Relaxed structures: bilayer FeC2N2S2

The layers stand free in vacuum.

One layer alone (2 C, 1 Fe, 2 N and 2 S atoms), relaxed in r2SCAN+rVV10:
7
Lattice="3.6801 0 0 -1.84 5.2791 0 0 0 25.92" pbc="T T F"
S 1.84 2.376 14.305
C 1.84 3.981 14.647
N 1.84 5.118 14.913
Fe 0 1.562 15.933
N 0 3.284 16.953
C 0 4.422 17.219
S 1.84 0.747 17.561
